Relaxed surfaces of TaMnAl (Cmcm)

Miller indices refer to the conventional cell with roughly a = 4.9 Å, b = 8.8 Å, c = 8.3 Å. A slab's termination, or an adsorbate's site, needn't be the most stable one. Unless it was free, the lattice is the bulk crystal's, which may come from another functional.

A (001) slab (16 Al, 16 Mn and 16 Ta atoms), relaxed in r2SCAN with the first 16 atoms held:
48
Lattice="5.0558 0 0 0.04 8.6679 0 0 0 29.7251" pbc="T T F"
Al 0 0 12.04
Al 2.548 4.334 12.04
Ta 2.567 1.451 12.537
Ta 0.059 5.785 12.537
Mn 5.052 1.45 14.087
Al 1.181 3.576 14.087
Mn 3.799 3.615 14.087
Mn 2.545 5.784 14.087
Mn 1.291 7.949 14.087
Al 3.728 7.909 14.087
Ta 2.567 1.451 15.638
Ta 0.059 5.785 15.638
Al 0 0 16.134
Al 2.548 4.334 16.134
Ta 5.037 2.883 16.631
Ta 2.529 7.217 16.631
Al 0.095 0.066 7.681
Al 2.643 4.4 7.681
Ta 2.636 1.514 7.809
Ta 0.128 5.848 7.809
Ta 0.016 2.888 8.546
Ta 2.564 7.222 8.546
Mn 2.551 2.91 9.941
Mn 0.043 7.244 9.941
Mn 3.821 0.726 9.953
Al 1.347 0.756 10.035
Mn 1.313 5.06 9.953
Al 3.895 5.09 10.035
Ta 5.052 2.901 11.544
Ta 2.544 7.235 11.544
Mn 3.8 0.72 18.178
Al 1.366 0.76 18.184
Mn 2.547 2.878 18.175
Mn 1.292 5.054 18.178
Al 3.914 5.094 18.184
Mn 0.039 7.212 18.175
Ta 5.033 2.878 19.703
Ta 2.525 7.212 19.703
Al 2.519 4.315 20.206
Al 5.067 8.649 20.206
Ta 2.575 1.441 20.724
Ta 0.067 5.774 20.724
Mn 5.042 1.407 22.261
Al 1.204 3.55 22.313
Mn 3.78 3.609 22.264
Mn 2.535 5.741 22.261
Mn 1.272 7.943 22.264
Al 3.752 7.884 22.313

A (100) slab (40 Al, 40 Mn and 40 Ta atoms), relaxed in r2SCAN:
120
Lattice="8.1877 0 0 0 17.5042 0 0 0 27.4339" pbc="T T F"
Mn 6.141 0.393 7.363
Mn 2.047 8.296 7.367
Mn 6.141 9.145 7.363
Mn 2.047 17.048 7.367
Al 6.141 2.765 8.685
Al 0.014 4.33 8.681
Al 4.08 4.33 8.681
Al 2.047 5.934 8.733
Al 6.141 11.517 8.685
Al 0.014 13.082 8.681
Al 4.08 13.082 8.681
Al 2.047 14.686 8.733
Ta 0.477 1.383 8.941
Ta 3.617 1.383 8.941
Ta 4.612 7.354 8.913
Ta 7.669 7.354 8.913
Ta 0.477 10.135 8.941
Ta 3.617 10.135 8.941
Ta 4.612 16.106 8.913
Ta 7.669 16.106 8.913
Mn 2.047 3.544 9.824
Mn 2.047 12.296 9.824
Mn 6.141 0.668 9.944
Mn 6.141 5.137 9.853
Mn 2.047 8.063 9.914
Mn 6.141 9.421 9.944
Mn 6.141 13.889 9.853
Mn 2.047 16.815 9.914
Ta 4.599 2.894 11.229
Ta 7.683 2.894 11.229
Ta 0.5 5.79 11.225
Ta 3.594 5.79 11.225
Ta 4.599 11.647 11.229
Ta 7.683 11.647 11.229
Ta 0.5 14.542 11.225
Ta 3.594 14.542 11.225
Al 2.047 1.541 11.266
Al 6.141 7.148 11.305
Al 0 8.716 11.289
Al 4.094 8.716 11.289
Al 2.047 10.293 11.266
Al 6.141 15.9 11.305
Al 0 17.468 11.289
Al 4.094 17.468 11.289
Mn 2.047 3.667 12.399
Mn 6.141 5.001 12.426
Mn 2.047 12.419 12.399
Mn 6.141 13.753 12.426
Mn 6.141 0.694 12.49
Mn 2.047 7.98 12.457
Mn 6.141 9.446 12.49
Mn 2.047 16.732 12.457
Ta 0.499 1.391 13.725
Ta 3.595 1.391 13.725
Al 0 4.327 13.717
Al 4.094 4.327 13.717
Al 2.047 5.891 13.682
Ta 4.593 7.263 13.709
Ta 7.688 7.263 13.709
Ta 0.499 10.143 13.725
Ta 3.595 10.143 13.725
Al 0 13.079 13.717
Al 4.094 13.079 13.717
Al 2.047 14.643 13.682
Ta 4.593 16.015 13.709
Ta 7.688 16.015 13.709
Al 6.141 2.762 13.752
Al 6.141 11.515 13.752
Mn 2.047 7.959 14.944
Mn 2.047 16.712 14.944
Mn 6.141 0.674 14.977
Mn 2.047 3.653 15.008
Mn 6.141 4.987 15.035
Mn 6.141 9.426 14.977
Mn 2.047 12.405 15.008
Mn 6.141 13.739 15.035
Al 2.047 1.506 16.129
Al 0 8.69 16.145
Al 4.094 8.69 16.145
Al 2.047 10.258 16.129
Al 0 17.442 16.145
Al 4.094 17.442 16.145
Ta 4.594 2.864 16.209
Ta 7.687 2.864 16.209
Ta 0.505 5.759 16.205
Ta 3.589 5.759 16.205
Al 6.141 7.113 16.168
Ta 4.594 11.616 16.209
Ta 7.687 11.616 16.209
Ta 0.505 14.512 16.205
Ta 3.589 14.512 16.205
Al 6.141 15.865 16.168
Mn 6.141 0.591 17.519
Mn 2.047 7.985 17.49
Mn 6.141 9.343 17.519
Mn 2.047 16.737 17.49
Mn 2.047 3.517 17.581
Mn 6.141 5.11 17.61
Mn 2.047 12.269 17.581
Mn 6.141 13.862 17.61
Ta 0.518 1.3 18.521
Ta 3.576 1.3 18.521
Ta 4.571 7.271 18.493
Ta 7.711 7.271 18.493
Ta 0.518 10.052 18.521
Ta 3.576 10.052 18.521
Ta 4.571 16.023 18.493
Ta 7.711 16.023 18.493
Al 6.141 2.72 18.701
Al 2.047 5.889 18.749
Al 6.141 11.472 18.701
Al 2.047 14.641 18.749
Al 4.108 4.324 18.753
Al 8.174 4.324 18.753
Al 4.108 13.076 18.753
Al 8.174 13.076 18.753
Mn 6.141 0.358 20.067
Mn 2.047 8.261 20.071
Mn 6.141 9.11 20.067
Mn 2.047 17.013 20.071

A (010) slab (24 Al, 24 Mn and 24 Ta atoms), relaxed in r2SCAN:
72
Lattice="8.1877 0 0 0 10.0145 0 0 0 26.7786" pbc="T T F"
Al 2.047 0.06 7.293
Al 2.047 5.067 7.293
Ta 0.64 2.564 7.832
Ta 3.454 2.564 7.832
Ta 0.64 7.571 7.832
Ta 3.454 7.571 7.832
Mn 6.141 1.354 8.189
Mn 6.141 3.785 8.169
Mn 6.141 6.362 8.189
Mn 6.141 8.792 8.169
Al 0.027 0.062 9.023
Al 4.066 0.062 9.023
Al 0.027 5.07 9.023
Al 4.066 5.07 9.023
Mn 2.047 1.295 9.755
Mn 2.047 3.824 9.753
Mn 2.047 6.302 9.755
Mn 2.047 8.832 9.753
Ta 4.576 2.563 10.435
Ta 7.706 2.563 10.435
Ta 4.576 7.57 10.435
Ta 7.706 7.57 10.435
Al 6.141 0.084 10.558
Al 6.141 5.092 10.558
Al 2.047 2.563 11.833
Al 2.047 7.571 11.833
Ta 0.502 0.087 11.97
Ta 3.591 0.087 11.97
Ta 0.502 5.094 11.97
Ta 3.591 5.094 11.97
Mn 6.141 1.342 12.653
Mn 6.141 3.844 12.658
Mn 6.141 6.349 12.653
Mn 6.141 8.851 12.658
Al 0 2.589 13.389
Al 4.094 2.589 13.389
Al 0 7.597 13.389
Al 4.094 7.597 13.389
Mn 2.047 1.335 14.12
Mn 2.047 3.837 14.125
Mn 2.047 6.342 14.12
Mn 2.047 8.844 14.125
Ta 4.596 0.085 14.809
Ta 7.685 0.085 14.809
Ta 4.596 5.092 14.809
Ta 7.685 5.092 14.809
Al 6.141 2.616 14.946
Al 6.141 7.623 14.946
Al 2.047 0.087 16.221
Al 2.047 5.095 16.221
Ta 0.482 2.616 16.344
Ta 3.612 2.616 16.344
Ta 0.482 7.623 16.344
Ta 3.612 7.623 16.344
Mn 6.141 1.355 17.026
Mn 6.141 3.884 17.024
Mn 6.141 6.362 17.026
Mn 6.141 8.891 17.024
Al 4.121 0.109 17.756
Al 8.16 0.109 17.756
Al 4.121 5.117 17.756
Al 8.16 5.117 17.756
Mn 2.047 1.394 18.609
Mn 2.047 3.825 18.59
Mn 2.047 6.401 18.609
Mn 2.047 8.832 18.59
Ta 4.734 2.615 18.946
Ta 7.548 2.615 18.946
Ta 4.734 7.623 18.946
Ta 7.548 7.623 18.946
Al 6.141 0.112 19.485
Al 6.141 5.119 19.485

A (110) slab (16 Al, 16 Mn and 16 Ta atoms, net moment 2 μB), relaxed in r2SCAN:
48
Lattice="5.0558 0 0 0 8.1877 0 0 0 32.2357" pbc="T T F"
Al 0.043 4.164 7.606
Mn 1.198 1.915 8.143
Al 3.747 1.996 8.207
Mn 5.041 6.434 8.698
Ta 2.498 4.56 8.979
Ta 2.522 7.639 9.107
Mn 2.491 2.03 10.314
Ta 0.032 0.513 10.403
Ta 0.033 3.584 10.388
Mn 1.301 6.144 10.967
Al 3.924 6.12 11.008
Al 2.516 4.09 11.785
Al 2.525 8.177 11.834
Mn 3.768 2.046 12.505
Al 1.155 2.042 12.565
Ta 5.004 4.586 13.229
Mn 2.506 6.123 13.228
Ta 5.008 7.681 13.245
Ta 2.53 0.493 14.673
Mn 5.007 2.045 14.674
Ta 2.527 3.592 14.668
Al 1.333 6.137 15.361
Mn 3.77 6.141 15.39
Al 5.012 4.091 16.115
Al 5.02 8.185 16.121
Mn 1.206 2.047 16.846
Al 3.643 2.043 16.875
Ta 2.446 4.587 17.563
Mn 5.024 6.139 17.562
Ta 2.449 7.686 17.568
Ta 5.027 0.492 19.006
Mn 2.469 2.029 19.008
Ta 5.024 3.587 18.991
Mn 1.208 6.14 19.731
Al 3.821 6.136 19.671
Al 2.451 4.083 20.402
Al 2.46 8.184 20.45
Al 1.052 2.026 21.228
Mn 3.675 2.05 21.268
Ta 4.944 4.606 21.833
Ta 4.943 7.678 21.848
Mn 2.485 6.124 21.922
Ta 2.454 3.545 23.128
Ta 2.478 0.466 23.257
Mn 4.991 2.34 23.538
Al 1.229 6.09 24.028
Mn 3.778 6.009 24.093
Al 4.933 0.07 24.63

A (111) slab (24 Al, 24 Mn and 24 Ta atoms), relaxed in r2SCAN with the first 24 atoms held:
72
Lattice="9.6229 0 0 2.6773 9.6918 0 0 0 25.8998" pbc="T T F"
Mn 1.249 0.849 11.297
Al 1.871 3.201 11.347
Mn 2.588 5.695 11.297
Al 3.21 8.047 11.347
Al 4.331 3.918 11.608
Al 5.67 8.764 11.608
Mn 6.075 2.142 11.919
Al 6.791 4.636 11.869
Mn 7.413 6.988 11.919
Al 8.13 9.482 11.869
Ta 8.247 0.268 12.461
Ta 9.586 5.114 12.461
Ta 3.405 1.527 13.145
Ta 4.744 6.373 13.145
Mn 10.213 2.308 13.22
Mn 11.552 7.154 13.22
Al 7.815 2.956 13.532
Al 9.153 7.802 13.532
Mn 5.416 3.604 13.843
Mn 6.754 8.45 13.843
Ta 2.601 4.385 13.918
Ta 3.94 9.231 13.918
Ta 6.043 0.798 14.602
Ta 7.382 5.644 14.602
Mn 3.713 2.72 7.365
Mn 5.052 7.566 7.365
Al 3.045 0.342 7.501
Al 4.384 5.188 7.501
Al 5.549 0.969 7.761
Al 6.888 5.815 7.761
Al 8.092 1.705 7.963
Al 9.43 6.551 7.963
Mn 8.747 4.027 8.056
Mn 10.085 8.872 8.056
Ta 1.343 2.173 8.793
Ta 2.682 7.019 8.793
Ta 6.009 3.438 9.315
Ta 7.347 8.284 9.315
Mn 3.244 4.156 9.364
Mn 4.583 9.002 9.364
Al 9.139 0.032 9.69
Al 10.478 4.878 9.69
Mn 6.711 0.681 9.969
Mn 8.05 5.527 9.969
Ta 3.922 1.459 10.138
Ta 5.26 6.305 10.138
Ta 8.692 2.712 10.74
Ta 10.031 7.558 10.74
Al 8.817 1.232 15.156
Mn 9.532 3.73 15.22
Al 10.155 6.078 15.156
Mn 10.871 8.576 15.22
Al 1.701 1.947 15.42
Al 3.039 6.793 15.42
Al 4.151 2.637 15.659
Al 5.489 7.483 15.659
Mn 3.458 0.175 15.846
Mn 4.797 5.021 15.846
Ta 6.944 3.187 16.302
Ta 8.283 8.032 16.302
Ta 2.121 4.447 16.85
Ta 3.46 9.293 16.85
Mn 7.69 0.393 17.271
Mn 9.029 5.239 17.271
Al 5.258 1.1 17.474
Ta 9.618 2.42 17.519
Al 6.597 5.946 17.474
Ta 10.957 7.266 17.519
Mn 2.666 1.835 17.863
Mn 4.005 6.681 17.863
Ta 4.689 3.876 17.997
Ta 6.028 8.722 17.997

A (021) slab (24 Al, 24 Mn and 24 Ta atoms), relaxed in r2SCAN with the first 30 atoms held:
72
Lattice="9.6229 0 0 -2.6353 9.6616 0 0 0 25.9007" pbc="T T F"
Mn 3.226 2.21 10.732
Mn 2.567 4.628 10.731
Mn 1.908 7.041 10.732
Mn 1.249 9.458 10.731
Ta 6.04 1.678 11.309
Ta 4.723 6.509 11.309
Ta 1.259 0.372 11.898
Al 6.77 4.442 11.92
Ta -0.058 5.203 11.898
Al 5.453 9.273 11.92
Al 4.31 3.8 12.334
Al 2.993 8.631 12.334
Al 1.85 3.159 12.748
Al 0.533 7.99 12.748
Ta 8.679 2.398 12.771
Ta 7.361 7.229 12.771
Ta 3.898 1.092 13.359
Ta 2.58 5.922 13.359
Mn 6.712 0.56 13.936
Mn 6.054 2.973 13.937
Mn 5.395 5.39 13.936
Mn 4.736 7.804 13.937
Al 7.794 4.751 14.264
Al 6.476 9.581 14.264
Mn 1.228 1.697 14.591
Mn 0.57 4.111 14.591
Mn -0.089 6.528 14.591
Mn -0.748 8.942 14.591
Ta 3.384 3.579 15.169
Ta 2.066 8.409 15.169
Al -0.046 2.628 7.925
Ta 7.5 4.657 7.936
Al -1.363 7.459 7.925
Ta 6.182 9.488 7.936
Al 6.891 1.895 8.405
Ta 2.6 3.329 8.356
Al 5.573 6.726 8.405
Ta 1.282 8.16 8.356
Al 4.436 1.236 8.722
Al 3.118 6.067 8.722
Ta 1.73 0.508 9.005
Ta 0.413 5.338 9.005
Ta 5.182 4.017 9.525
Ta 3.865 8.848 9.525
Mn 8.688 1.094 10.044
Mn 7.37 5.925 10.044
Mn 8.038 3.464 10.054
Mn 6.72 8.294 10.054
Al 0.797 2.845 10.439
Al -0.521 7.675 10.439
Ta 8.263 2.281 15.745
Ta 6.945 7.112 15.745
Al 5.479 1.522 15.801
Al 4.161 6.353 15.801
Al 2.994 0.869 16.126
Al 1.677 5.7 16.126
Al 0.514 0.218 16.613
Al -0.804 5.049 16.613
Ta 5.971 4.283 16.679
Ta 4.653 9.114 16.679
Ta 1.286 3.019 17.002
Ta -0.032 7.85 17.002
Mn 4.729 0.03 17.826
Mn 4.028 2.489 17.826
Mn 3.411 4.861 17.826
Mn 2.71 7.32 17.826
Al 6.526 1.915 18.14
Al 5.208 6.746 18.14
Mn 8.598 3.368 18.468
Mn 7.28 8.198 18.468
Mn 8.825 0.944 18.612
Mn 7.507 5.774 18.612

A (130) slab (24 Al, 24 Mn and 24 Ta atoms), relaxed in r2SCAN:
72
Lattice="8.1877 0 0 0 8.668 0 0 0 30.0477" pbc="T T F"
Mn 6.141 7.505 7.33
Al 6.141 3.875 7.526
Mn 6.141 1.47 8.548
Mn 2.047 7.105 8.582
Al 0.014 8.648 8.581
Al 4.08 8.648 8.581
Ta 0.286 2.859 8.901
Ta 3.808 2.859 8.901
Ta 4.66 5.772 8.908
Ta 7.622 5.772 8.908
Al 2.047 4.955 9.747
Mn 2.047 0.665 9.855
Mn 6.141 3.518 10.005
Al 6.141 7.925 10.064
Ta 4.581 1.411 11.191
Ta 7.7 1.411 11.191
Mn 2.047 2.833 11.191
Al 4.095 4.289 11.282
Al 8.187 4.289 11.282
Mn 6.141 5.742 11.278
Ta 0.482 7.15 11.254
Ta 3.612 7.15 11.254
Al 2.047 0.69 12.351
Mn 2.047 4.988 12.488
Mn 6.141 7.903 12.502
Al 6.141 3.522 12.628
Ta 4.59 5.719 13.741
Ta 7.692 5.719 13.741
Mn 2.047 7.15 13.735
Al 0.004 8.602 13.746
Al 4.089 8.602 13.746
Mn 6.141 1.378 13.772
Ta 0.503 2.816 13.804
Ta 3.591 2.816 13.804
Al 2.047 5.018 14.929
Mn 2.047 0.654 14.99
Mn 6.141 3.532 15.057
Al 6.141 7.836 15.118
Ta 4.596 1.37 16.243
Ta 7.685 1.37 16.243
Mn 2.047 2.808 16.276
Al 4.098 4.252 16.301
Al 8.183 4.252 16.301
Mn 6.141 5.704 16.312
Ta 0.496 7.134 16.306
Ta 3.598 7.134 16.306
Al 2.047 0.663 17.419
Mn 2.047 4.951 17.545
Mn 6.141 7.866 17.559
Al 6.141 3.495 17.696
Ta 4.576 5.704 18.793
Ta 7.705 5.704 18.793
Mn 2.047 7.112 18.77
Al 0.001 8.564 18.765
Al 4.093 8.564 18.765
Mn 6.141 1.353 18.856
Ta 0.487 2.775 18.856
Ta 3.607 2.775 18.856
Mn 2.047 0.667 20.042
Al 2.047 4.929 19.983
Mn 6.141 3.521 20.192
Al 6.141 7.898 20.3
Ta 4.38 1.326 21.146
Ta 7.901 1.326 21.146
Ta 0.566 7.082 21.139
Ta 3.528 7.082 21.139
Mn 2.047 2.716 21.498
Al 4.108 4.206 21.467
Al 8.173 4.206 21.467
Mn 6.141 5.748 21.464
Al 2.047 0.311 22.521
Mn 2.047 5.349 22.718

A (101) slab (40 Al, 40 Mn and 40 Ta atoms), relaxed in r2SCAN:
120
Lattice="12.9668 0 0 1.1963 12.9558 0 0 0 25.6103" pbc="T T F"
Al 6.152 1.913 7.479
Al 8.789 5.925 7.487
Mn 8.14 0.603 8.352
Mn 0.834 1.485 8.388
Mn 2.122 7.216 8.378
Mn 7.771 8.108 8.362
Mn 12.259 9.915 8.417
Mn 4.472 11.392 8.425
Al 13.613 12.328 8.442
Mn 4.984 3.764 8.472
Mn 10.614 4.712 8.455
Al 6.406 5.997 8.453
Al 12.886 6.027 8.467
Al 7.053 12.463 8.456
Ta 10.593 1.841 8.567
Ta 2.183 3.975 8.606
Ta 4.637 8.432 8.571
Ta 9.245 10.369 8.587
Ta 8.099 3.446 8.894
Ta 3.642 1.432 8.995
Ta 10.562 7.743 8.988
Ta 2.187 9.928 9.074
Al 12.62 3.545 9.57
Al 4.022 5.917 9.616
Al 6.689 10.085 9.575
Al 11.176 12.294 9.567
Ta 6.111 1.706 10.459
Ta 8.662 6.05 10.455
Ta 13.205 8.132 10.486
Ta 2.781 12.517 10.469
Mn 9.039 1.409 10.617
Mn 1.591 2.479 10.637
Mn 6.129 4.689 10.585
Mn 11.612 5.733 10.638
Mn 8.658 8.951 10.619
Mn 13.221 11.129 10.63
Mn 5.71 12.27 10.589
Al 10.312 3.598 10.713
Mn 3.117 7.93 10.665
Al 10.974 10.017 10.715
Al 4.418 10.121 10.746
Al 3.871 3.606 10.764
Ta 11.971 1.071 10.923
Ta 1.536 5.458 10.945
Ta 6.06 7.601 10.907
Ta 8.626 11.932 10.894
Al 3.585 1.242 11.778
Al 7.965 3.558 11.756
Al 10.655 7.693 11.777
Al 2.082 10.041 11.852
Ta 12.553 3.693 12.549
Ta 4.124 5.806 12.54
Ta 6.659 10.163 12.53
Ta 11.216 12.276 12.52
Mn 5.473 0.108 12.768
Al 1.249 1.207 12.816
Al 7.718 1.215 12.771
Mn 9.973 2.304 12.805
Mn 2.523 3.35 12.838
Mn 7.035 5.555 12.772
Mn 12.551 6.601 12.805
Al 1.84 7.69 12.839
Al 8.309 7.698 12.794
Mn 4.085 8.797 12.842
Mn 9.619 9.823 12.806
Mn 1.135 12.038 12.804
Ta 5.434 3.099 13.07
Ta 9.971 5.212 13.061
Ta 12.505 9.585 13.091
Ta 4.095 11.698 13.08
Al 11.87 1.212 13.833
Al 5.973 7.663 13.832
Al 8.672 11.82 13.759
Al 1.593 5.347 13.854
Ta 3.498 1.304 14.703
Ta 8.022 3.447 14.665
Ta 10.554 7.834 14.687
Ta 2.128 9.928 14.716
Al 5.687 5.299 14.846
Mn 6.441 0.975 14.945
Al 12.212 5.307 14.897
Al 6.336 11.74 14.864
Al 12.747 11.844 14.895
Mn 10.913 3.172 14.972
Mn 3.429 4.216 15.025
Mn 7.967 6.426 14.974
Mn 13.486 7.496 14.993
Mn 5.044 9.591 15.021
Mn 10.5 10.732 14.98
Mn 2.096 12.91 14.992
Ta 9.319 0.773 15.125
Ta 7.973 9.343 15.141
Ta 0.896 2.855 15.155
Ta 3.447 7.198 15.151
Al 5.536 2.988 15.994
Al 9.905 5.36 16.04
Al 12.545 9.567 16.044
Al 4.065 11.776 16.035
Ta 8.567 11.933 16.536
Ta 11.963 1.162 16.622
Ta 5.916 7.473 16.615
Ta 1.459 5.459 16.716
Ta 4.921 0.473 17.04
Ta 7.374 4.929 17.004
Ta 11.931 7.064 17.043
Ta 1.509 11.492 17.023
Al 9.639 2.877 17.143
Mn 4.574 5.141 17.138
Mn 1.787 0.797 17.248
Mn 7.436 1.689 17.232
Al 3.152 2.908 17.157
Mn 11.91 4.194 17.155
Mn 8.724 7.419 17.223
Al 3.701 9.398 17.154
Al 10.108 9.533 17.169
Mn 6.282 10.47 17.185
Mn 11.462 11.946 17.193
Mn 1.418 8.302 17.258
Al 0.769 2.98 18.123
Al 3.406 6.992 18.131

A (112) slab (16 Al, 16 Mn and 16 Ta atoms, net moment 1.7 μB), relaxed in r2SCAN with the first 18 atoms held:
48
Lattice="5.0558 0 0 0.04 11.9235 0 0 0 26.4414" pbc="T T F"
Mn 1.251 6.506 11.05
Al 3.688 6.477 11.078
Ta 0.019 3.868 11.409
Mn 2.511 0.012 11.552
Al 2.508 2.472 12.045
Al 5.056 8.434 12.045
Mn 2.505 4.932 12.537
Ta 4.997 1.076 12.68
Al 1.367 10.391 13.012
Mn 3.805 10.362 13.039
Ta 2.489 7.72 13.402
Ta 5.075 5.997 13.663
Mn 3.759 3.355 14.026
Al 1.141 3.326 14.054
Ta 2.527 0.717 14.385
Mn 5.059 8.785 14.528
Al 2.508 5.283 15.021
Al 5.056 11.245 15.021
Ta 2.508 2.125 7.842
Mn 3.752 9.578 7.898
Ta 0.071 0.414 8.019
Al 1.207 9.605 8.046
Mn 5.037 3.147 8.374
Ta 2.558 7.166 8.689
Al 5.043 5.591 8.974
Al 2.63 11.554 9.02
Mn 5.001 8.066 9.518
Ta 2.503 4.236 9.758
Mn 1.306 1.592 9.997
Al 3.922 1.652 10.12
Ta 5.061 10.89 10.452
Ta 2.555 9.139 10.692
Mn 5.024 1.784 15.551
Ta 2.478 9.848 15.631
Al 3.837 7.277 15.949
Mn 1.255 7.228 16.028
Ta 5.013 4.613 16.32
Ta 2.555 2.882 16.643
Mn 1.208 0.159 16.972
Al 3.65 0.187 17.097
Ta 0.031 9.444 17.253
Mn 2.587 5.653 17.522
Al 0.038 2.224 18.012
Al 2.523 8.097 18.122
Ta 5.005 6.607 18.341
Mn 2.372 10.516 18.673
Al 1.287 4.22 18.982
Mn 3.846 4.168 19.122

A (131) slab (40 Al, 40 Mn and 40 Ta atoms), relaxed in r2SCAN with the first 48 atoms held:
120
Lattice="8.668 0 0 -0.0233 17.1382 0 0 0 26.56" pbc="T T F"
Ta 7.159 8.124 11.135
Ta 2.813 16.693 11.135
Al 4.276 7.64 11.25
Al 8.598 16.209 11.25
Ta 1.393 7.156 11.366
Ta 5.715 15.725 11.366
Mn 0.666 1.397 11.845
Al 5.04 1.37 11.759
Al 0.695 9.94 11.759
Mn 4.989 9.966 11.845
Mn 5.726 5.687 11.864
Mn 1.38 14.257 11.864
Ta 1.393 4.194 12.281
Ta 5.715 12.763 12.281
Al 4.276 3.729 12.458
Al 8.598 12.298 12.458
Ta 7.159 3.264 12.635
Ta 2.813 11.833 12.635
Mn 2.826 1.77 13.052
Mn 7.885 6.06 13.071
Mn 7.148 10.339 13.052
Mn 3.539 14.629 13.071
Al 3.511 6.087 13.157
Al 7.833 14.656 13.157
Ta 7.159 0.301 13.55
Ta 2.813 8.87 13.55
Al 8.598 8.386 13.666
Al 4.252 16.955 13.666
Ta 5.715 7.902 13.781
Ta 1.37 16.471 13.781
Al 0.695 2.116 14.174
Al 5.017 10.685 14.174
Mn 4.989 2.143 14.26
Mn 1.38 6.433 14.279
Mn 0.643 10.712 14.26
Mn 5.702 15.002 14.279
Ta 5.715 4.939 14.696
Ta 1.37 13.508 14.696
Al 8.598 4.474 14.874
Al 4.252 13.043 14.874
Ta 2.813 4.009 15.051
Ta 7.135 12.579 15.051
Mn 7.148 2.516 15.468
Mn 3.539 6.806 15.487
Mn 2.802 11.085 15.468
Mn 7.862 15.375 15.487
Al 7.833 6.833 15.573
Al 3.488 15.402 15.573
Al 4.359 2.387 7.591
Al 0.013 10.956 7.591
Ta 1.582 2.901 7.834
Ta 5.904 11.47 7.834
Mn 2.873 0.334 8.078
Mn 7.634 4.463 8.087
Mn 7.195 8.903 8.078
Mn 3.288 13.032 8.087
Ta 7.077 1.616 8.216
Al 3.722 4.776 8.192
Ta 2.731 10.185 8.216
Al 8.044 13.345 8.192
Al 8.627 6.894 8.741
Al 4.281 15.463 8.741
Ta 2.813 7.309 8.933
Ta 7.135 15.878 8.933
Ta 5.787 6.431 9.169
Ta 1.441 15 9.169
Al 0.742 0.591 9.291
Mn 4.991 0.67 9.34
Mn 1.406 4.915 9.315
Mn 0.646 9.239 9.34
Al 5.065 9.16 9.291
Mn 5.729 13.484 9.315
Ta 5.748 3.493 9.916
Ta 1.403 12.062 9.916
Al 8.626 3.007 10.084
Al 4.281 11.576 10.084
Ta 2.856 2.544 10.217
Ta 7.178 11.113 10.217
Mn 7.187 1.028 10.633
Mn 3.501 5.298 10.645
Mn 2.841 9.597 10.633
Mn 7.823 13.867 10.645
Al 7.885 5.373 10.727
Al 3.539 13.942 10.727
Al 8.576 0.562 16.021
Ta 2.794 1.028 15.989
Al 4.23 9.132 16.021
Ta 7.116 9.597 15.989
Ta 5.736 0.056 16.209
Ta 1.39 8.625 16.209
Al 4.958 2.819 16.598
Al 0.612 11.388 16.598
Mn 0.689 2.908 16.688
Mn 5.697 7.196 16.665
Mn 5.011 11.477 16.688
Mn 1.351 15.765 16.665
Ta 1.377 5.64 17.051
Ta 5.699 14.209 17.051
Ta 7.108 4.722 17.255
Al 4.268 5.221 17.305
Ta 2.762 13.291 17.255
Al 8.591 13.79 17.305
Ta 7.101 1.765 18.149
Mn 2.77 3.314 18.055
Mn 7.876 7.348 18.056
Al 3.62 7.671 18.072
Ta 2.756 10.334 18.149
Mn 7.092 11.883 18.055
Mn 3.531 15.917 18.056
Al 7.942 16.24 18.072
Ta 1.313 1.095 18.349
Ta 5.635 9.664 18.349
Al 4.224 1.248 18.585
Al 8.546 9.817 18.585
Al 0.294 3.728 18.999
Al 4.617 12.297 18.999
Mn 1.388 7.796 19.144
Mn 5.711 16.365 19.144
Mn 5.386 3.629 19.186
Mn 1.041 12.198 19.186
